Relaxed point defects in TiS2 (R-3m)

Each is one defect in a periodic cell, named by the atoms that it adds and removes. Nearby atoms may have rearranged, and its site needn't be the most stable one. Unless it was free, the lattice is the bulk crystal's, which may come from another functional.

One interstitial Zr atom (S32Ti16Zr, charge +4), loosely relaxed in r2SCAN+rVV10:
49
Lattice="6.8204 -3.9377 -6.3035 0 7.8755 -6.3035 6.8204 3.9377 6.3035" pbc="T T T"
Zr 8.529 4.915 -9.528
S 6.8 -0.012 -7.714
S 5.107 2.945 -7.719
S 8.529 3.002 -7.729
S 3.401 5.898 -7.72
S 6.862 5.895 -7.732
S 10.195 5.895 -7.732
Ti 6.75 1.944 -6.281
Ti 3.397 1.967 -6.281
Ti 5.073 4.876 -6.29
Ti 8.53 4.918 -6.122
S 8.531 1.009 -4.954
S 6.827 -1.981 -4.853
S 5.1 0.973 -4.888
S 3.399 3.929 -4.888
S 6.795 3.922 -4.877
S 10.263 3.922 -4.878
S 1.712 6.886 -4.859
S 5.139 6.871 -4.95
S 8.53 6.915 -4.872
S 11.921 6.871 -4.949
S 1.71 0.987 -1.399
S 5.124 1.006 -1.414
S 8.53 1.008 -1.417
S 11.937 1.007 -1.412
S 3.438 3.926 -1.412
S 6.848 3.944 -1.426
S 10.213 3.944 -1.424
S 5.134 6.884 -1.415
S 8.531 6.883 -1.425
S 6.836 9.837 -1.414
Ti 3.461 -0.029 -0.087
Ti 1.711 3.006 -0.087
Ti 5.208 2.998 -0.063
Ti 11.854 2.998 -0.059
Ti 8.531 8.773 -0.051
Ti 6.842 0.062 0.015
Ti 10.208 0.062 0.013
Ti 8.53 2.969 0.028
Ti 3.489 5.884 0.021
Ti 6.843 5.904 0.021
Ti 5.171 8.816 0.016
S 3.413 1.957 1.45
S 6.813 1.976 1.413
S 10.244 1.976 1.412
S 5.139 4.911 1.413
S 8.53 4.922 1.429
S 6.84 7.865 1.415
Ti 6.77 3.909 6.221

One interstitial Zr atom (S32Ti16Zr, charge +4), relaxed in HSE06:
49
Lattice="6.8204 -3.9377 -6.3035 0 7.8755 -6.3035 6.8204 3.9377 6.3035" pbc="T T T"
Zr 8.529 4.915 -9.535
S 6.797 -0.018 -7.687
S 5.097 2.945 -7.709
S 8.529 3.013 -7.742
S 3.393 5.903 -7.696
S 6.873 5.89 -7.748
S 10.184 5.891 -7.748
Ti 6.743 1.948 -6.293
Ti 3.397 1.965 -6.279
Ti 5.071 4.875 -6.3
Ti 8.531 4.918 -6.145
S 8.53 1.023 -4.978
S 5.147 6.863 -4.97
S 11.912 6.862 -4.969
S 5.1 0.975 -4.9
S 3.404 3.924 -4.902
S 6.796 3.924 -4.904
S 10.262 3.923 -4.905
S 8.53 6.911 -4.9
S 6.834 -1.987 -4.843
S 1.711 6.893 -4.846
S 1.71 0.988 -1.37
S 5.118 1.015 -1.39
S 8.53 1.015 -1.405
S 11.943 1.016 -1.388
S 3.442 3.919 -1.385
S 6.847 3.946 -1.413
S 10.213 3.946 -1.411
S 5.142 6.883 -1.406
S 8.531 6.886 -1.408
S 6.845 9.841 -1.391
Ti 3.46 -0.028 -0.069
Ti 1.711 3.005 -0.065
Ti 5.218 3.004 -0.052
Ti 6.844 0.063 0.003
Ti 10.208 0.063 0.002
Ti 8.53 2.972 0.03
Ti 11.843 3.003 -0.049
Ti 3.496 5.886 0.009
Ti 6.842 5.903 0.023
Ti 5.172 8.813 0.005
Ti 8.532 8.764 -0.042
S 6.818 1.969 1.399
S 10.238 1.968 1.399
S 5.14 4.912 1.402
S 8.53 4.919 1.418
S 6.836 7.862 1.401
S 3.405 1.951 1.46
Ti 6.772 3.909 6.238

One interstitial Zr atom (S32Ti16Zr, charge +3, atomic moments summing to 0.8 μB), loosely relaxed in HSE06:
49
Lattice="6.8204 -3.9377 -6.3035 0 7.8755 -6.3035 6.8204 3.9377 6.3035" pbc="T T T"
Zr 8.529 4.935 -9.544
S 8.529 3.017 -7.751
S 6.814 -0.013 -7.699
S 5.097 2.944 -7.715
S 3.391 5.904 -7.69
S 6.868 5.886 -7.746
S 10.19 5.887 -7.747
Ti 8.53 -0.935 -6.329
Ti 6.749 1.937 -6.313
Ti 5.073 4.868 -6.301
Ti 8.531 4.917 -6.153
S 8.53 1.024 -4.96
S 5.151 6.862 -4.975
S 11.909 6.861 -4.974
S 5.111 0.979 -4.895
S 3.408 3.925 -4.899
S 6.801 3.917 -4.911
S 10.257 3.916 -4.912
S 8.53 6.908 -4.905
S 6.824 -1.99 -4.83
S 1.711 6.908 -4.842
S 1.71 0.994 -1.361
S 5.118 1.016 -1.393
S 8.53 1.011 -1.422
S 11.943 1.016 -1.392
S 3.425 3.924 -1.397
S 6.834 3.95 -1.414
S 10.226 3.95 -1.412
S 5.143 6.883 -1.413
S 8.531 6.891 -1.404
S 6.848 9.843 -1.385
Ti 3.466 -0.023 -0.071
Ti 6.851 0.075 0.002
Ti 10.202 0.075 0.001
Ti 5.203 3 -0.032
Ti 8.53 2.969 0.016
Ti 11.857 3 -0.03
Ti 3.49 5.876 -0.011
Ti 6.839 5.893 0.02
Ti 10.22 5.894 0.022
Ti 5.17 8.806 0.002
Ti 8.532 8.759 -0.031
S 6.826 1.964 1.403
S 10.232 1.964 1.404
S 5.128 4.916 1.407
S 8.529 4.913 1.416
S 6.832 7.862 1.403
S 3.416 1.948 1.473
Ti 6.767 3.914 6.235
